Relaxed structures: Pnma PtGe(001) on Pm-3n Nb3Te(100)

4 cells of PtGe(001) on 3 of Nb3Te(100), with [010] along [011]; the film is strained by +0.1% and −3.2% in the plane and +2.3% along its normal. The learned potential PET-MAD placed the film on the substrate, for up to three pairs of terminations. DFT then relaxed up to 6 Å on each side of the interface, with the rest of the substrate held and the rest of the film rigid, and the same atoms of each slab alone.

The interface (32 Ge, 45 Nb, 32 Pt and 15 Te atoms), relaxed in r2SCAN+rVV10:
124
Lattice="5.2535 5.2535 0 -10.5071 5.2535 0 0 0 38.4" pbc="T T F"
Te -2.624 2.62 6.813
Te -7.877 7.873 6.813
Te -2.624 7.873 6.813
Nb -9.257 5.246 7.19
Nb -4.004 5.246 7.19
Nb 1.25 5.246 7.19
Nb -6.505 5.251 7.193
Nb -1.252 5.251 7.193
Nb 4.002 5.251 7.193
Nb 0.003 2.622 8.185
Nb -5.25 7.875 8.185
Nb 0.003 7.875 8.185
Nb -2.626 1.317 9.573
Nb -2.627 3.936 9.57
Nb 2.627 3.936 9.57
Nb -7.88 6.57 9.573
Nb -2.626 6.57 9.573
Nb -2.626 9.189 9.57
Te 0.001 0 9.7
Te -5.252 5.253 9.7
Te 0.001 5.253 9.7
Nb 0 2.625 10.883
Nb -5.254 7.879 10.883
Nb 0 7.879 10.883
Te -2.627 2.627 12.229
Te 2.627 2.627 12.229
Nb -9.194 5.253 12.229
Nb -6.567 5.253 12.229
Nb -3.94 5.253 12.229
Nb -1.313 5.253 12.229
Nb 1.313 5.253 12.229
Nb 3.94 5.254 12.229
Te -2.627 7.88 12.229
Nb 0.001 2.62 13.533
Nb -5.251 7.865 13.542
Nb -5.269 2.641 13.553
Nb 2.627 3.925 14.841
Nb -2.6 3.951 14.817
Te 0 5.271 14.842
Nb 2.606 6.563 14.807
Te -5.25 10.489 14.829
Te -5.293 5.253 14.859
Nb -7.907 6.558 14.87
Nb -2.651 6.589 14.879
Nb -2.624 9.184 14.907
Nb -5.266 2.644 16.223
Nb 0.008 2.618 16.161
Nb -5.264 7.87 16.185
Te -2.617 2.627 17.321
Nb -3.922 5.291 17.358
Nb 3.894 5.252 17.374
Te -7.875 7.871 17.438
Nb -9.295 5.23 17.522
Nb 1.27 5.222 17.503
Nb -1.232 5.338 17.466
Nb -6.571 5.282 17.626
Te -2.658 7.93 17.557
Nb -0.013 2.649 18.768
Nb -5.371 7.803 18.863
Nb 0.173 7.765 18.929
Pt -2.474 4.037 19.62
Ge -4.87 5.04 19.812
Pt 2.494 6.313 19.827
Ge 4.904 5.307 19.895
Pt -8.448 6.142 20.007
Ge -1.717 6.313 20.212
Ge 1.954 3.924 20.28
Pt -6.838 3.971 20.851
Pt -3.968 6.944 21.096
Pt -0.465 2.604 21.309
Pt -6.356 8.609 21.398
Pt 0.201 7.006 21.628
Ge -2.801 2.82 21.753
Ge -3.878 9.35 21.775
Ge -6.339 6.168 22.031
Ge 0.353 4.682 22.344
Ge -6.246 3.216 23.222
Ge -3.425 5.773 23.23
Ge 0.532 1.724 23.318
Ge 2.974 4.532 23.257
Pt -3.646 3.286 23.967
Pt -7.518 7.256 23.97
Pt -4.868 9.811 23.974
Pt -0.999 5.908 24.056
Pt -5.574 5.239 24.613
Pt -1.61 1.252 24.664
Pt 0.963 3.894 24.746
Pt -2.941 7.833 24.683
Ge -1.549 3.766 25.27
Ge -8.056 5.109 25.276
Ge 1.141 6.45 25.311
Ge -5.422 7.734 25.29
Ge 2.213 2.674 26.411
Ge -4.354 3.987 26.411
Ge 4.84 5.301 26.411
Ge -1.727 6.614 26.411
Pt -0.292 2.57 27.116
Pt -6.859 3.883 27.116
Pt 2.335 5.196 27.116
Pt -4.232 6.51 27.116
Pt -2.27 4.527 27.717
Pt -8.837 5.84 27.717
Pt 0.357 7.154 27.717
Pt -6.21 8.467 27.717
Ge -2.408 2.049 28.442
Ge 0.219 4.676 28.442
Ge -6.348 5.99 28.442
Ge -3.721 8.616 28.442
Ge 0.491 1.765 29.585
Ge -6.076 3.078 29.585
Ge 3.118 4.392 29.585
Ge -3.449 5.705 29.585
Pt -3.601 3.225 30.314
Pt -0.974 5.852 30.314
Pt -7.541 7.165 30.314
Pt -4.914 9.792 30.314
Pt -1.662 1.29 30.698
Pt 0.964 3.916 30.698
Pt -5.603 5.23 30.698
Pt -2.976 7.857 30.698
Ge -1.486 3.743 31.569
Ge -8.053 5.056 31.569
Ge 1.14 6.369 31.569
Ge -5.426 7.683 31.569

The strained slab of Pnma PtGe(001) alone (32 Ge and 32 Pt atoms), relaxed in r2SCAN+rVV10:
64
Lattice="5.2535 5.2535 0 -10.5071 5.2535 0 0 0 25.6" pbc="T T F"
Ge -1.816 6.691 7.003
Ge 2.188 2.69 7.131
Ge -4.772 4.39 7.083
Ge 4.62 5.516 7.205
Pt -7.047 3.785 8.132
Pt -4.168 6.664 8.125
Pt -0.141 2.818 8.202
Pt 2.052 5.014 8.207
Pt -2.611 4.377 8.336
Pt 0.496 7.483 8.346
Pt -8.999 5.889 8.528
Pt -6.269 8.628 8.52
Ge -0.301 5.173 8.821
Ge -2.352 1.973 9.047
Ge -6.45 6.073 9.017
Ge -3.879 8.749 9.264
Ge -6.104 3.104 10.327
Ge -3.469 5.73 10.323
Ge 0.458 1.891 10.403
Ge 2.995 4.426 10.405
Pt -3.609 3.232 10.993
Pt -7.529 7.15 11.023
Pt -1.009 5.888 11.081
Pt -4.988 9.861 11.111
Pt -1.649 1.298 11.697
Pt -5.546 5.191 11.682
Pt -2.967 7.861 11.705
Pt 0.992 3.901 11.792
Ge 1.096 6.416 12.349
Ge -1.538 3.787 12.351
Ge -8.087 5.105 12.361
Ge -5.48 7.711 12.36
Ge 2.195 2.676 13.469
Ge -4.371 3.989 13.469
Ge 4.822 5.303 13.469
Ge -1.745 6.616 13.469
Pt -0.309 2.572 14.174
Pt -6.876 3.885 14.174
Pt 2.317 5.199 14.174
Pt -4.25 6.512 14.174
Pt -2.287 4.529 14.774
Pt -8.854 5.843 14.774
Pt 0.34 7.156 14.774
Pt -6.227 8.47 14.774
Ge -2.425 2.052 15.499
Ge 0.201 4.679 15.499
Ge -6.366 5.992 15.499
Ge -3.739 8.619 15.499
Ge 0.474 1.767 16.642
Ge -6.093 3.08 16.642
Ge 3.1 4.394 16.642
Ge -3.466 5.707 16.642
Pt -3.618 3.227 17.372
Pt -0.992 5.854 17.372
Pt -7.558 7.168 17.372
Pt -4.932 9.794 17.372
Pt -1.68 1.292 17.755
Pt 0.947 3.919 17.755
Pt -5.62 5.232 17.755
Pt -2.993 7.859 17.755
Ge -1.504 3.745 18.626
Ge -8.071 5.058 18.626
Ge 1.123 6.372 18.626
Ge -5.444 7.685 18.626

The interface (32 Ge, 45 Nb, 32 Pt and 15 Te atoms), relaxed in r2SCAN+rVV10:
124
Lattice="5.2535 5.2535 0 -10.5071 5.2535 0 0 0 38.4" pbc="T T F"
Nb -0.017 2.623 6.732
Nb -5.271 7.877 6.732
Nb -0.018 7.877 6.732
Te -5.257 5.251 7.702
Te -0.003 5.251 7.702
Te 5.25 5.251 7.702
Nb -2.629 1.359 7.979
Nb -2.629 3.896 7.97
Nb 2.625 3.896 7.97
Nb -7.882 6.613 7.979
Nb -2.629 6.613 7.979
Nb -2.629 9.15 7.97
Nb -5.254 2.626 9.186
Nb -0.001 2.626 9.186
Nb -5.254 7.88 9.186
Nb -9.204 5.253 10.473
Nb -6.558 5.255 10.472
Nb -3.95 5.253 10.473
Nb -1.304 5.255 10.472
Nb 1.303 5.253 10.473
Nb 3.949 5.255 10.472
Te -2.627 2.628 10.558
Te 2.627 2.628 10.558
Te -2.627 7.882 10.558
Nb -5.254 2.627 11.824
Nb 0 2.627 11.824
Nb -5.253 7.88 11.824
Te 0 0 13.137
Nb -2.627 1.313 13.137
Nb -7.88 3.94 13.137
Nb -2.627 3.94 13.137
Nb 2.627 3.94 13.137
Te -5.253 5.253 13.137
Te 0 5.253 13.137
Nb -7.88 6.567 13.137
Nb -2.627 6.567 13.137
Nb -5.233 2.631 14.523
Nb -0.03 2.629 14.502
Nb -5.249 7.877 14.457
Te 2.603 2.612 15.684
Nb -6.575 5.232 15.658
Nb -3.921 5.246 15.745
Nb 3.935 5.242 15.739
Nb -9.223 5.263 15.732
Nb 1.315 5.262 15.724
Te -2.618 7.883 15.743
Te -2.62 2.611 15.804
Nb -1.304 5.267 15.76
Nb -5.284 7.904 17.083
Nb -0.026 2.597 17.262
Nb -5.222 2.68 17.258
Nb 2.67 3.929 18.216
Te -5.379 5.397 18.197
Nb -7.993 6.592 18.226
Te 0.038 5.284 18.329
Nb -2.679 6.555 18.332
Nb -2.633 9.177 18.284
Nb -2.583 3.956 18.368
Te -5.237 10.371 18.354
Nb -2.561 1.341 18.57
Ge 0.497 2.432 19.935
Ge -0.784 8.075 19.954
Ge -3.696 5.471 20.509
Ge 2.706 4.702 20.707
Pt -3.739 2.929 20.8
Pt -7.609 7.364 20.878
Pt -3.043 8.091 21.026
Pt -1.353 5.852 21.12
Pt -5.322 9.631 21.241
Pt -1.392 1.533 21.327
Pt -5.826 4.913 21.616
Pt 0.685 3.899 21.928
Ge -8.34 5.189 21.964
Ge -5.373 7.349 22.009
Ge -1.861 3.763 22.331
Ge 0.794 6.364 22.35
Ge -2.185 6.688 23.343
Ge 2.063 2.496 23.37
Ge -4.692 3.829 23.446
Ge 4.435 5.296 23.409
Pt -7.286 3.889 23.956
Pt -0.633 2.518 24.132
Pt 1.969 5.144 24.184
Pt -4.619 6.427 24.157
Pt -2.642 4.489 24.741
Pt -9.236 5.802 24.767
Pt -0.085 7.083 24.797
Pt -6.543 8.446 24.817
Ge -2.735 1.97 25.439
Ge -6.727 5.909 25.415
Ge -4.043 8.561 25.393
Ge -0.13 4.581 25.453
Ge 0.06 1.75 26.535
Ge 2.687 4.377 26.535
Ge -3.88 5.691 26.535
Ge -1.253 8.317 26.535
Pt -3.984 3.186 27.24
Pt -1.357 5.812 27.24
Pt -7.924 7.126 27.24
Pt -5.298 9.753 27.24
Pt -2.027 1.208 27.84
Pt 0.6 3.835 27.84
Pt -5.967 5.148 27.84
Pt -3.34 7.775 27.84
Ge -1.877 3.696 28.565
Ge -8.444 5.01 28.565
Ge 0.749 6.323 28.565
Ge -5.818 7.637 28.565
Ge 1.778 2.655 29.708
Ge -4.789 3.969 29.708
Ge 4.405 5.282 29.708
Ge -2.162 6.596 29.708
Pt -0.702 2.504 30.438
Pt -7.269 3.817 30.438
Pt 1.925 5.13 30.438
Pt -4.642 6.444 30.438
Pt -2.637 4.442 30.821
Pt -9.204 5.755 30.821
Pt -0.011 7.069 30.821
Pt -6.578 8.382 30.821
Ge -2.811 1.991 31.692
Ge -0.185 4.618 31.692
Ge -6.751 5.931 31.692
Ge -4.125 8.558 31.692
